Relaxed point defects in Sr2Zr7O16 (R-3)

Each is one defect in a periodic cell, named by the atoms that it adds and removes. Nearby atoms may have rearranged, and its site needn't be the most stable one. Unless it was free, the lattice is the bulk crystal's, which may come from another functional.

One interstitial Se atom (O48SeSr6Zr21, charge -2), loosely relaxed in r2SCAN:
76
Lattice="-3.2086 -1.8525 -8.9444 9.6257 -5.5574 0 0 -11.1148 0" pbc="T T T"
Sr 0.037 -11.072 -8.868
Sr 3.196 -9.285 -8.941
Sr 3.142 -5.559 -8.915
Sr -0.024 -3.698 -8.937
Sr 6.442 -11.19 -8.816
O 4.102 -14.56 -7.879
O -2.37 -11.489 -7.913
O 4.62 -7.447 -7.92
O 0.885 -5.841 -7.861
O 1.454 -12.924 -7.846
O 4.166 -11.522 -7.793
O 0.884 -8.933 -7.841
O -1.732 -7.373 -7.787
O -2.386 -3.387 -7.845
O 6.483 -14.817 -6.455
O 3.202 -5.573 -6.487
O -0.039 -3.66 -6.464
O -0.03 -11.107 -6.411
O 3.191 -9.345 -6.444
O 6.426 -11.13 -6.294
Zr 4.404 -15.071 -5.958
Zr 4.013 -7.423 -5.979
Zr 0.9 -12.937 -5.879
Zr -2.09 -11.045 -5.937
Zr 4.377 -10.959 -5.858
Zr 1.137 -9.426 -5.86
Zr 1.212 -5.315 -5.93
Zr -2.034 -3.868 -5.893
Zr 7.301 -12.99 -5.837
O 2.344 -14.578 -5.481
O 1.847 -7.38 -5.472
O 5.448 -5.87 -5.496
O 5.037 -13.082 -5.273
O 5.421 -8.96 -5.29
O -0.813 -5.784 -5.279
O -1.585 -1.889 -5.259
O 2.387 -11.525 -5.226
O -0.816 -8.798 -5.208
O 7.168 -16.068 -3.994
O 0.645 -2.554 -3.985
O 1.747 -9.298 -3.921
O 7.188 -12.719 -3.659
O 4.651 -10.997 -3.659
O 7.418 -9.666 -3.67
O 4.081 -7.14 -3.744
O 1.44 -5.533 -3.728
O 4.125 -4.056 -3.729
Se 0.003 -11.178 -3.154
Zr 5.124 -13.145 -3.106
Zr 5.329 -9.001 -3.117
Zr 2.118 -7.514 -3.122
Zr -0.818 -5.687 -3.104
Zr 5.466 -5.556 -3.144
Zr 2.07 -3.636 -3.113
Zr 8.178 -14.554 -2.978
Zr 2.586 -10.922 -2.942
Zr 8.503 -7.946 -2.921
O 3.081 -12.948 -2.721
O 0.047 -7.535 -2.7
O 6.506 -7.337 -2.704
O 6.199 -14.707 -2.334
O 3.454 -9.132 -2.295
O 0.008 -4.011 -2.251
O 5.338 -12.513 -1.173
O 8.128 -11.387 -1.183
O 5.789 -9.525 -1.181
O 4.969 -5.656 -1.161
O 2.255 -7.022 -1.144
O 2.413 -3.982 -1.136
O 8.579 -14.993 -1.017
O 1.993 -11.063 -0.99
O 8.669 -7.362 -0.975
Zr -0.024 -11.136 -0.192
Zr 6.423 -11.139 -0.047
Sr 0.02 -7.428 -0.013
Zr 3.222 -5.55 -0.002

One interstitial Se atom (O48SeSr6Zr21), loosely relaxed in r2SCAN:
76
Lattice="-3.2086 -1.8525 -8.9444 9.6257 -5.5574 0 0 -11.1148 0" pbc="T T T"
Sr -3.139 -9.267 -8.916
Sr 3.188 -9.281 -8.941
Zr -0.003 -7.392 -8.939
Zr 6.391 -7.391 -8.913
O 4.136 -14.562 -7.926
O 0.585 -12.947 -7.828
O -2.32 -11.418 -7.764
O 4.292 -11.344 -7.807
O 0.795 -8.9 -7.761
O 4.604 -7.36 -7.817
O -1.779 -7.345 -7.798
O 0.903 -5.842 -7.831
O -2.367 -3.391 -7.794
Se 2.233 -11.99 -7.596
O 6.408 -14.788 -6.385
O 3.222 -9.223 -6.425
O 3.203 -5.524 -6.389
O 6.443 -11.097 -6.288
O -0.05 -3.76 -6.262
O -0.026 -11.071 -6.145
Zr 4.378 -14.995 -5.915
Zr 4.025 -7.367 -5.866
Zr 1.206 -5.37 -5.876
Zr 7.273 -12.942 -5.846
Zr -2.03 -10.881 -5.807
Zr 4.434 -10.847 -5.81
Zr 1.205 -9.466 -5.821
Zr -2.057 -3.893 -5.846
Zr 0.699 -13.002 -5.741
O 2.215 -14.469 -5.306
O 4.994 -13.017 -5.295
O 5.438 -8.923 -5.279
O 1.838 -7.459 -5.279
O -0.802 -5.898 -5.281
O 5.545 -5.765 -5.28
O -0.996 -8.913 -5.226
O -1.464 -1.906 -5.246
O 2.428 -11.132 -5.048
O 7.431 -9.575 -3.693
O 4.04 -7.141 -3.686
O 1.41 -5.462 -3.689
O 4.162 -3.989 -3.71
O 7.795 -16.585 -3.634
O 0.82 -12.691 -3.629
O 7.244 -12.679 -3.615
O 4.681 -11.038 -3.64
O 0.986 -9.501 -3.601
Zr 5.187 -13.185 -3.155
Zr -0.735 -5.549 -3.178
Zr 8.446 -14.578 -3.067
Zr 5.272 -9.043 -3.122
Zr 2.026 -7.6 -3.089
Zr 5.565 -5.553 -3.098
Zr 2.031 -3.459 -3.098
Zr 2.399 -11.06 -3.017
Zr 8.418 -7.592 -3.046
O 6.395 -14.809 -2.581
O 3.205 -12.938 -2.58
O 0.014 -7.388 -2.614
O 6.402 -7.386 -2.597
O 0.016 -3.681 -2.578
O 3.267 -9.23 -2.481
O 5.835 -9.678 -1.335
O 2.278 -7.028 -1.152
O 2.335 -4.005 -1.166
O 8.744 -15.079 -1.109
O 5.471 -12.726 -1.142
O 1.702 -11.107 -1.107
O 8.484 -11.143 -1.144
O 8.685 -7.078 -1.107
O 4.972 -5.585 -1.142
Zr 6.667 -11.32 -0.415
Sr 3.045 -9.141 -0.004
Sr 6.395 -3.753 -0.025
Sr 0.043 -3.668 -0.001
Sr 3.117 -1.901 -0.025

One interstitial Se atom (O48SeSr6Zr21, charge +2), loosely relaxed in r2SCAN:
76
Lattice="-3.2086 -1.8525 -8.9444 9.6257 -5.5574 0 0 -11.1148 0" pbc="T T T"
Sr 6.419 -14.762 -8.906
O 1.421 -12.914 -7.853
O 4.107 -11.397 -7.866
O 4.051 -14.48 -7.834
O -2.216 -11.303 -7.755
O 0.865 -8.934 -7.816
O -1.774 -7.367 -7.805
O 4.451 -7.376 -7.778
O 0.882 -5.866 -7.809
O -2.277 -3.503 -7.773
Zr 6.379 -7.384 -7.378
O 6.414 -11.129 -6.373
O 3.171 -5.525 -6.356
O 0.005 -3.694 -6.356
O 6.406 -14.783 -6.332
O 0.012 -11.082 -6.33
O 3.175 -9.252 -6.329
Zr 4.352 -14.985 -5.905
Zr 0.87 -12.941 -5.909
Zr 7.241 -12.942 -5.861
Zr 4.394 -10.916 -5.941
Zr 1.164 -9.439 -5.865
Zr 1.185 -5.334 -5.86
Zr -1.924 -10.743 -5.752
Zr 3.842 -7.368 -5.758
Zr -1.957 -4.07 -5.786
O 5.538 -8.796 -5.53
O 5.629 -5.951 -5.53
O -1.544 -1.902 -5.447
O 2.248 -14.474 -5.304
O 4.996 -13.007 -5.298
O 2.376 -11.383 -5.32
O -0.951 -8.883 -5.254
O 1.754 -7.444 -5.262
O -0.839 -5.827 -5.26
O 4.608 -10.973 -3.756
O 7.77 -16.568 -3.679
O 0.796 -12.723 -3.74
O 7.26 -12.706 -3.663
O 7.364 -9.579 -3.699
O 0.993 -9.545 -3.676
O 4.04 -7.138 -3.678
O 1.394 -5.473 -3.664
O 4.185 -4.054 -3.741
Zr 2.437 -11.095 -3.205
Zr 8.393 -7.637 -3.207
Zr 8.405 -14.533 -3.063
Zr 5.214 -13.162 -3.125
Zr 5.235 -9.037 -3.098
Zr 1.991 -7.601 -3.052
Zr -0.817 -5.568 -3.062
Zr 5.546 -5.555 -3.09
Zr 2.013 -3.482 -3.119
O 3.208 -12.948 -2.672
O 6.415 -7.397 -2.655
O 6.384 -14.803 -2.583
O 3.219 -9.248 -2.571
O 0 -7.389 -2.572
O -0.024 -3.688 -2.608
O 5.484 -12.594 -1.183
O 1.893 -11.165 -1.164
O 5.545 -9.522 -1.187
O 8.643 -7.208 -1.177
O 4.98 -5.578 -1.176
O 2.342 -3.983 -1.167
O 8.605 -14.873 -1.056
Se -0.016 -11.094 -1.142
O 8.202 -11.114 -1.138
O 2.287 -7.075 -1.125
Zr 6.404 -11.098 -0.052
Sr 6.352 -14.78 -0.015
Sr 3.217 -12.968 -0.016
Sr 3.211 -9.231 -0.015
Sr 6.381 -7.389 -0.009
Zr 3.192 -5.532 -0.001
Sr 0.006 -3.706 -0.038

One interstitial Se atom (O48SeSr6Zr21, charge +4), loosely relaxed in r2SCAN:
76
Lattice="-3.2086 -1.8525 -8.9444 9.6257 -5.5574 0 0 -11.1148 0" pbc="T T T"
Sr 6.394 -14.76 -8.9
Zr 3.216 -12.979 -8.934
Zr -0.007 -7.406 -8.921
O 4.073 -14.53 -7.797
O 1.433 -12.941 -7.807
O 4.127 -11.42 -7.825
O 0.862 -8.97 -7.797
O -1.785 -7.376 -7.804
O 0.915 -5.899 -7.792
O -2.495 -3.172 -7.754
O -2.431 -11.687 -7.745
O 4.909 -7.379 -7.733
Se 6.397 -7.417 -6.811
O 6.463 -14.85 -6.396
O -0.048 -11.101 -6.374
O 6.454 -11.083 -6.411
O 3.2 -9.203 -6.414
O 3.211 -5.608 -6.38
O -0.04 -3.739 -6.432
Zr 4.384 -15.021 -5.857
Zr 0.856 -12.975 -5.876
Zr 7.224 -12.956 -5.882
Zr 4.407 -10.905 -5.905
Zr 1.184 -9.468 -5.875
Zr 1.198 -5.35 -5.858
Zr -1.906 -10.754 -5.655
Zr -1.926 -4.114 -5.693
Zr 3.825 -7.387 -5.638
O 2.22 -14.533 -5.3
O 5.055 -13.036 -5.316
O 2.359 -11.338 -5.333
O 5.414 -8.961 -5.283
O -0.957 -8.906 -5.25
O 5.567 -5.769 -5.262
O -1.348 -1.962 -5.279
O 1.775 -7.488 -5.216
O -0.829 -5.834 -5.244
O 0.848 -12.706 -3.673
O 7.278 -12.708 -3.668
O 4.604 -11.049 -3.714
O 7.404 -9.628 -3.669
O 4.173 -4.017 -3.674
O 7.867 -16.564 -3.64
O 0.949 -9.589 -3.63
O 4.002 -7.151 -3.623
O 1.386 -5.503 -3.637
Zr 2.434 -11.138 -3.201
Zr 8.424 -7.663 -3.163
Zr 8.417 -14.5 -3.109
Zr 5.223 -13.159 -3.096
Zr 5.228 -9.086 -3.056
Zr 2.043 -3.51 -3.072
Zr 1.977 -7.636 -2.984
Zr -0.789 -5.583 -3.013
Zr 5.551 -5.545 -3.041
O 6.423 -7.417 -2.665
O 6.42 -14.813 -2.565
O 3.218 -12.96 -2.611
O 3.218 -9.284 -2.564
O -0.004 -3.692 -2.558
O -0.01 -7.411 -2.503
O 1.862 -11.152 -1.172
O 8.658 -7.129 -1.167
O 8.705 -15.043 -1.124
O 5.519 -12.635 -1.143
O 8.223 -11.127 -1.092
O 5.559 -9.557 -1.13
O 2.282 -7.134 -1.065
O 5.004 -5.596 -1.111
O 2.343 -3.995 -1.12
Zr 0.016 -11.105 -0.595
Sr 6.367 -14.771 -0.013
Sr 3.289 -12.984 -0.03
Sr 3.274 -9.268 -0.011
Sr 6.371 -7.454 -0.016
Sr -0.009 -3.748 -0.029

One interstitial Se atom (O48SeSr6Zr21, charge -1, atomic moments summing to 0.7 μB), loosely relaxed in r2SCAN:
76
Lattice="-3.2086 -1.8525 -8.9444 9.6257 -5.5574 0 0 -11.1148 0" pbc="T T T"
Sr 6.434 -11.197 -8.855
Sr 0.013 -11.082 -8.863
Sr 3.144 -5.568 -8.937
O 4.104 -14.57 -7.887
O 1.442 -12.918 -7.873
O -2.345 -11.483 -7.876
O 0.872 -8.951 -7.856
O 4.613 -7.443 -7.89
O 0.881 -5.84 -7.877
O 4.16 -11.517 -7.803
O -1.744 -7.381 -7.8
O -2.375 -3.402 -7.819
O 3.198 -9.332 -6.454
O 3.2 -5.577 -6.493
O -0.045 -3.669 -6.455
O 6.472 -14.818 -6.444
O -0.016 -11.121 -6.327
O 6.426 -11.128 -6.313
Zr 4.398 -15.072 -5.959
Zr 0.91 -12.982 -5.913
Zr 7.291 -12.98 -5.856
Zr -2.081 -11 -5.904
Zr 4.382 -10.959 -5.875
Zr 1.166 -9.423 -5.886
Zr 4.002 -7.416 -5.944
Zr 1.208 -5.335 -5.942
Zr -2.038 -3.888 -5.856
O 2.32 -14.586 -5.475
O 1.837 -7.38 -5.47
O 5.453 -5.855 -5.473
O 5.031 -13.076 -5.288
O 5.427 -8.955 -5.291
O -0.822 -5.793 -5.286
O 2.391 -11.506 -5.214
O -0.851 -8.845 -5.201
O -1.556 -1.891 -5.213
O 7.232 -16.162 -3.936
O 1.721 -9.302 -3.927
O 0.706 -2.367 -3.936
O 7.188 -12.705 -3.669
O 4.667 -11.001 -3.67
O 7.412 -9.674 -3.671
O 4.069 -7.145 -3.739
O 1.428 -5.529 -3.732
O 4.121 -4.05 -3.736
Zr 5.122 -13.142 -3.116
Se 0.021 -11.126 -3.075
Zr 5.328 -9.006 -3.11
Zr 2.104 -7.519 -3.116
Zr -0.813 -5.683 -3.108
Zr 5.462 -5.559 -3.141
Zr 2.06 -3.613 -3.125
Zr 8.165 -14.531 -3.013
Zr 2.613 -10.924 -2.981
Zr 8.488 -7.932 -2.955
O 3.104 -12.944 -2.695
O 0.034 -7.533 -2.695
O 6.493 -7.348 -2.686
O 6.205 -14.712 -2.372
O 3.447 -9.149 -2.297
O 0.008 -3.973 -2.319
O 5.364 -12.535 -1.173
O 8.166 -11.355 -1.173
O 5.789 -9.536 -1.184
O 4.964 -5.651 -1.164
O 2.395 -3.989 -1.153
O 8.618 -15.077 -1.069
O 2.248 -7.035 -1.143
O 1.9 -11.065 -1.043
O 8.701 -7.311 -1.01
Zr 6.432 -11.144 -0.062
Sr 0.017 -7.447 -0.02
Sr 6.409 -7.435 -0.017
Zr 3.212 -5.552 -0.017
Zr 9.597 -5.601 -0.018
Sr 3.178 -1.845 -0.02

One interstitial Se atom (O48SeSr6Zr21, charge +1, atomic moments summing to 0.8 μB), loosely relaxed in r2SCAN:
76
Lattice="-3.2086 -1.8525 -8.9444 9.6257 -5.5574 0 0 -11.1148 0" pbc="T T T"
Sr -3.144 -9.273 -8.929
Sr 3.205 -9.173 -8.924
Zr 6.4 -7.387 -8.905
O 4.098 -14.541 -7.916
O 0.88 -12.949 -7.849
O -2.301 -11.421 -7.775
O 4.31 -11.16 -7.81
O 0.806 -8.885 -7.77
O -1.79 -7.352 -7.806
O 4.616 -7.366 -7.794
O 0.902 -5.847 -7.831
O -2.369 -3.382 -7.777
Se 2.423 -11.813 -7.594
O 6.393 -14.795 -6.397
O 3.206 -5.522 -6.387
O 6.444 -11.098 -6.299
O 3.221 -9.219 -6.324
O -0.055 -3.735 -6.333
O -0.02 -11.096 -6.219
Zr 4.37 -15.001 -5.904
Zr 7.267 -12.953 -5.858
Zr 1.201 -5.357 -5.887
Zr -2.035 -10.876 -5.822
Zr 1.184 -9.453 -5.849
Zr 4.031 -7.353 -5.837
Zr -2.048 -3.905 -5.834
Zr 0.658 -13.008 -5.734
Zr 4.494 -10.807 -5.744
O 2.195 -14.463 -5.315
O 5.003 -13.004 -5.31
O 1.817 -7.442 -5.283
O -0.822 -5.845 -5.282
O 5.553 -5.774 -5.282
O -1.001 -8.933 -5.249
O 5.458 -8.915 -5.233
O -1.438 -1.924 -5.228
O 2.413 -11.287 -5.146
O 0.986 -9.538 -3.652
O 4.049 -7.146 -3.664
O 1.404 -5.465 -3.689
O 4.161 -3.997 -3.728
O 7.792 -16.604 -3.644
O 0.809 -12.697 -3.635
O 7.243 -12.698 -3.634
O 4.664 -11.031 -3.621
O 7.396 -9.588 -3.642
Zr 5.18 -13.212 -3.175
Zr -0.749 -5.562 -3.177
Zr 8.438 -14.597 -3.071
Zr 5.254 -9.03 -3.07
Zr 2.016 -7.601 -3.098
Zr 5.565 -5.564 -3.101
Zr 2.024 -3.473 -3.098
Zr 2.368 -11.085 -3.039
Zr 8.408 -7.601 -3.023
O 6.396 -14.824 -2.596
O 3.2 -12.947 -2.606
O 0.01 -7.405 -2.618
O 0.008 -3.691 -2.576
O 3.235 -9.242 -2.514
O 6.398 -7.398 -2.54
O 5.453 -12.783 -1.164
O 8.4 -11.16 -1.155
O 5.669 -9.685 -1.182
O 2.281 -7.043 -1.153
O 4.962 -5.562 -1.15
O 2.332 -3.987 -1.161
O 8.742 -15.093 -1.116
O 1.73 -11.121 -1.119
O 8.703 -7.065 -1.103
Zr 6.613 -11.396 -0.405
Sr 3.078 -9.173 -0.016
Zr 3.192 -5.529 -0.009
Sr 6.392 -3.759 -0.022
Sr 0.047 -3.665 -0.008
Sr 3.129 -1.879 -0.01

One interstitial Se atom (O48SeSr6Zr21, charge +3, atomic moments summing to 0.8 μB), loosely relaxed in r2SCAN:
76
Lattice="-3.2086 -1.8525 -8.9444 9.6257 -5.5574 0 0 -11.1148 0" pbc="T T T"
Sr 6.415 -14.778 -8.904
O 1.418 -12.917 -7.865
O 4.107 -11.389 -7.878
O 4.056 -14.492 -7.843
O 0.868 -8.937 -7.825
O -1.791 -7.372 -7.828
O 0.89 -5.862 -7.814
O -2.28 -3.494 -7.757
O -2.236 -11.331 -7.734
O 4.48 -7.368 -7.748
Zr 6.378 -7.402 -7.212
O 6.411 -11.129 -6.398
O 6.402 -14.787 -6.334
O 0.011 -11.084 -6.333
O 3.174 -9.244 -6.331
O 3.173 -5.526 -6.343
O 0.011 -3.694 -6.349
Zr 4.398 -10.912 -5.953
Zr 4.344 -14.973 -5.901
Zr 0.888 -12.941 -5.927
Zr 7.223 -12.937 -5.886
Zr 1.166 -9.437 -5.882
Zr 1.185 -5.337 -5.858
Zr -1.915 -10.724 -5.753
Zr -1.937 -4.115 -5.786
Zr 3.817 -7.365 -5.733
O 5.538 -8.795 -5.515
O 5.642 -5.955 -5.481
O -1.565 -1.912 -5.452
O 2.253 -14.466 -5.297
O 4.992 -13 -5.311
O 2.379 -11.381 -5.343
O -0.949 -8.867 -5.279
O -0.834 -5.847 -5.27
O 1.742 -7.45 -5.245
O 4.606 -10.971 -3.771
O 7.821 -16.563 -3.679
O 0.788 -12.695 -3.749
O 7.255 -12.7 -3.686
O 0.96 -9.566 -3.672
O 7.367 -9.587 -3.713
O 4.032 -7.148 -3.66
O 1.376 -5.466 -3.654
O 4.196 -4.038 -3.728
Zr 2.432 -11.105 -3.259
Zr 8.382 -7.631 -3.275
Zr 8.405 -14.499 -3.154
Zr 5.214 -13.162 -3.124
Zr 5.226 -9.041 -3.092
Zr -0.813 -5.554 -3.055
Zr 5.556 -5.548 -3.088
Zr 2.007 -3.474 -3.112
Zr 1.984 -7.612 -3.031
O 3.2 -12.931 -2.659
O 6.43 -7.396 -2.657
O 6.415 -14.799 -2.578
O 3.2 -9.27 -2.568
O -0.018 -7.397 -2.552
O -0.038 -3.656 -2.602
O 5.492 -12.603 -1.186
O 1.783 -11.167 -1.214
O 5.544 -9.521 -1.186
O 8.683 -7.084 -1.235
O 4.984 -5.573 -1.175
O 2.339 -3.976 -1.166
O 8.702 -15.025 -1.139
O 8.209 -11.115 -1.137
O 2.282 -7.085 -1.115
Se -0.016 -11.094 -0.933
Zr 6.408 -11.1 -0.057
Sr 6.365 -14.79 -0.011
Sr 3.223 -12.967 -0.016
Sr 3.214 -9.23 -0.012
Sr 6.381 -7.383 -0.01
Zr 3.191 -5.527 -0.009
Sr 0.004 -3.699 -0.048
